Relaxed structures: P2/c YTaO4(010) on C2/c LuNbO4(010)

1 cell of YTaO4(010) on 1 of LuNbO4(010), with [100] along [001]; the film is strained by +0.5% and −4.2% in the plane and +2.2% along its normal. The learned potential PET-MAD placed the film on the substrate, for up to three pairs of terminations. DFT then relaxed up to 6 Å on each side of the interface, with the rest of the substrate held and the rest of the film rigid, and the same atoms of each slab alone.

The interface (8 Lu, 8 Nb, 64 O, 8 Ta and 8 Y atoms), relaxed in r2SCAN+rVV10:
96
Lattice="5.0189 0 0 0.3461 5.1506 0 0 0 56" pbc="T T F"
O 2.729 1.109 6.582
O 5.15 4.057 6.585
Nb 3.762 0.005 7.613
Lu 1.424 2.579 7.581
O 4.988 1.246 8.457
O 2.89 3.906 8.451
O 2.425 1.306 9.254
O 0.434 3.845 9.257
Nb 1.255 0.002 10.033
Lu 3.938 2.576 10.268
O 5.065 0.864 11.147
O 2.81 4.286 11.145
O 2.639 1.707 11.989
O 5.235 3.443 11.989
Lu 3.764 0 12.9
Nb 1.428 2.575 13.097
O 0.281 1.284 13.933
O 2.575 3.867 13.933
O 2.79 1.284 14.615
O 5.084 3.867 14.615
Nb 3.937 2.575 15.451
Lu 1.255 0 15.649
O 0.13 1.707 16.559
O 2.726 3.443 16.559
O 2.553 0.868 17.344
O 0.303 4.283 17.344
Lu 1.428 2.575 18.255
Nb 3.764 0 18.452
O 4.911 1.291 19.289
O 2.963 3.86 19.289
O 2.402 1.291 19.97
O 0.454 3.86 19.97
Nb 1.255 0 20.806
Lu 3.937 2.575 21.004
O 5.062 0.868 21.914
O 2.812 4.283 21.914
O 2.642 1.708 22.698
O 5.233 3.443 22.698
Lu 3.764 0 23.612
Nb 1.428 2.576 23.803
O 0.277 1.291 24.642
O 2.58 3.86 24.642
O 2.784 1.272 25.325
O 5.091 3.878 25.325
Nb 3.937 2.575 26.138
Lu 1.255 0 26.38
O 0.123 1.715 27.252
O 2.733 3.436 27.252
O 2.573 0.818 28.103
O 5.302 4.332 28.103
Y 1.428 2.575 28.978
Ta 3.764 0 29.285
O 5.015 1.247 30.091
O 2.86 3.904 30.091
O 2.667 1.327 30.75
O 5.209 3.824 30.75
Ta 3.938 2.575 31.53
Y 1.256 0 31.9
O 5.122 1.77 32.723
O 2.754 3.382 32.723
O 2.575 0.797 33.661
O 5.302 4.354 33.661
Y 1.428 2.575 34.471
Ta 3.765 0 34.86
O 5.023 1.278 35.62
O 2.854 3.871 35.62
O 2.681 1.296 36.304
O 5.196 3.854 36.303
Ta 3.938 2.575 37.064
Y 1.255 0 37.452
O 5.129 1.779 38.263
O 2.748 3.373 38.263
O 2.575 0.797 39.213
O 5.302 4.354 39.213
Y 1.428 2.575 40.024
Ta 3.765 0 40.412
O 5.023 1.278 41.173
O 2.854 3.871 41.173
O 2.681 1.296 41.856
O 5.196 3.854 41.855
Ta 3.938 2.575 42.616
Y 1.255 0 43.005
O 5.129 1.779 43.816
O 2.748 3.373 43.816
O 2.578 0.818 44.766
O 5.297 4.332 44.764
Y 1.429 2.576 45.593
Ta 3.765 0 45.932
O 5.013 1.247 46.693
O 2.864 3.901 46.693
O 2.637 1.352 47.465
O 5.241 3.797 47.462
Ta 3.937 2.577 48.257
Y 1.254 0.002 48.458
O 4.932 1.508 49.376
O 2.946 3.652 49.376

The strained slab of P2/c YTaO4(010) alone (32 O, 8 Ta and 8 Y atoms), relaxed in r2SCAN+rVV10:
48
Lattice="5.0189 0 0 0.3461 5.1506 0 0 0 34.56" pbc="T T F"
O 2.777 1.072 6.65
O 5.104 4.081 6.649
Y 1.431 2.576 7.547
Ta 3.768 0.001 7.769
O 5.072 1.233 8.555
O 2.809 3.92 8.555
O 2.695 1.32 9.325
O 5.187 3.832 9.325
Ta 3.941 2.576 10.081
Y 1.258 0.001 10.425
O 5.123 1.755 11.254
O 2.758 3.398 11.254
O 2.577 0.798 12.203
O 5.304 4.355 12.203
Y 1.431 2.576 13.013
Ta 3.767 0.001 13.402
O 5.025 1.28 14.162
O 2.856 3.872 14.162
O 2.683 1.297 14.846
O 5.198 3.855 14.845
Ta 3.94 2.576 15.606
Y 1.257 0.001 15.994
O 5.132 1.78 16.805
O 2.75 3.374 16.805
O 2.577 0.798 17.755
O 5.304 4.355 17.755
Y 1.431 2.576 18.566
Ta 3.767 0.001 18.954
O 5.025 1.28 19.715
O 2.856 3.872 19.715
O 2.683 1.297 20.398
O 5.198 3.855 20.397
Ta 3.94 2.576 21.158
Y 1.257 0.001 21.547
O 5.132 1.78 22.357
O 2.75 3.374 22.358
O 2.58 0.819 23.307
O 5.299 4.334 23.306
Y 1.431 2.577 24.134
Ta 3.767 0.001 24.474
O 5.016 1.248 25.235
O 2.866 3.902 25.235
O 2.639 1.354 26.007
O 5.243 3.798 26.004
Ta 3.939 2.578 26.799
Y 1.256 0.003 27
O 4.935 1.51 27.918
O 2.948 3.653 27.918
